Relaxed structures: RaMgAsH

In RaMgAsH, every As atom was replaced by P, Sb or Bi. Each began in the structure of RaMgAsH, and the atoms and the lattice relaxed within its symmetry.

RaMgAsH (P3m1), relaxed in PBEsol (VASP):
{"group": "P3m1", "cell": {"a": 4.548, "c": 5.143}, "sites": [["As", "1c", "2/3", "1/3", 0.544], ["H", "1b", "1/3", "2/3", 0.0933], ["Mg", "1b", "1/3", "2/3", 0.4687], ["Ra", "1a", 0, 0, 0.0042]]}

RaMgAsH (P3m1), relaxed in SCAN+rVV10 (VASP):
{"group": "P3m1", "cell": {"a": 4.539, "c": 5.288}, "sites": [["As", "1c", "2/3", "1/3", 0.5438], ["H", "1b", "1/3", "2/3", 0.1037], ["Mg", "1b", "1/3", "2/3", 0.463], ["Ra", "1a", 0, 0, 0.9996]]}

RaMgPH (P3m1), relaxed in PBEsol (VASP):
{"group": "P3m1", "cell": {"a": 4.452, "c": 5.093}, "sites": [["H", "1b", "1/3", "2/3", 0.094], ["Mg", "1b", "1/3", "2/3", 0.4734], ["P", "1c", "2/3", "1/3", 0.5408], ["Ra", "1a", 0, 0, 0.0021]]}

RaMgPH (P3m1), relaxed in SCAN+rVV10 (VASP):
{"group": "P3m1", "cell": {"a": 4.445, "c": 5.237}, "sites": [["H", "1b", "1/3", "2/3", 0.1041], ["Mg", "1b", "1/3", "2/3", 0.4669], ["P", "1c", "2/3", "1/3", 0.5419], ["Ra", "1a", 0, 0, 0.9973]]}

RaMgSbH (P3m1), relaxed in PBEsol (VASP):
{"group": "P3m1", "cell": {"a": 4.793, "c": 5.24}, "sites": [["H", "1b", "1/3", "2/3", 0.0903], ["Mg", "1b", "1/3", "2/3", 0.4575], ["Ra", "1a", 0, 0, 0.0129], ["Sb", "1c", "2/3", "1/3", 0.5495]]}

RaMgSbH (P3m1), relaxed in SCAN+rVV10 (VASP):
{"group": "P3m1", "cell": {"a": 4.796, "c": 5.399}, "sites": [["H", "1b", "1/3", "2/3", 0.101], ["Mg", "1b", "1/3", "2/3", 0.4525], ["Ra", "1a", 0, 0, 0.0086], ["Sb", "1c", "2/3", "1/3", 0.5481]]}

RaMgBiH (P3m1), relaxed in PBEsol (VASP):
{"group": "P3m1", "cell": {"a": 4.858, "c": 5.314}, "sites": [["Bi", "1c", "2/3", "1/3", 0.5555], ["H", "1b", "1/3", "2/3", 0.0903], ["Mg", "1b", "1/3", "2/3", 0.4506], ["Ra", "1a", 0, 0, 0.0139]]}

RaMgBiH (P3m1), relaxed in SCAN+rVV10 (VASP):
{"group": "P3m1", "cell": {"a": 4.857, "c": 5.441}, "sites": [["Bi", "1c", "2/3", "1/3", 0.5552], ["H", "1b", "1/3", "2/3", 0.0988], ["Mg", "1b", "1/3", "2/3", 0.4461], ["Ra", "1a", 0, 0, 0.0101]]}

RaMgSbH (P3m1), held on the lattice of RaMgAsH, relaxed in r2SCAN (VASP):
{"group": "P3m1", "cell": {"a": 4.557, "c": 5.345}, "sites": [["H", "1b", "1/3", "2/3", 0.0983], ["Mg", "1b", "1/3", "2/3", 0.4486], ["Ra", "1a", 0, 0, 0.0108], ["Sb", "1c", "2/3", "1/3", 0.5526]]}

RaMgSbH (P3m1), held on the lattice of RaMgAsH, relaxed in PBEsol (VASP):
{"group": "P3m1", "cell": {"a": 4.548, "c": 5.143}, "sites": [["H", "1b", "1/3", "2/3", 0.085], ["Mg", "1b", "1/3", "2/3", 0.4547], ["Ra", "1a", 0, 0, 0.0159], ["Sb", "1c", "2/3", "1/3", 0.5547]]}

RaMgSbH (P3m1), held on the lattice of RaMgAsH, relaxed in SCAN+rVV10 (VASP):
{"group": "P3m1", "cell": {"a": 4.539, "c": 5.291}, "sites": [["H", "1b", "1/3", "2/3", 0.0952], ["Mg", "1b", "1/3", "2/3", 0.4481], ["Ra", "1a", 0, 0, 0.0119], ["Sb", "1c", "2/3", "1/3", 0.555]]}

RaMgSbH (P3m1), held on the lattice of RaMgAsH, relaxed in HSE06 (VASP):
{"group": "P3m1", "cell": {"a": 4.554, "c": 5.298}, "sites": [["H", "1b", "1/3", "2/3", 0.0946], ["Mg", "1b", "1/3", "2/3", 0.4499], ["Ra", "1a", 0, 0, 0.012], ["Sb", "1c", "2/3", "1/3", 0.5537]]}
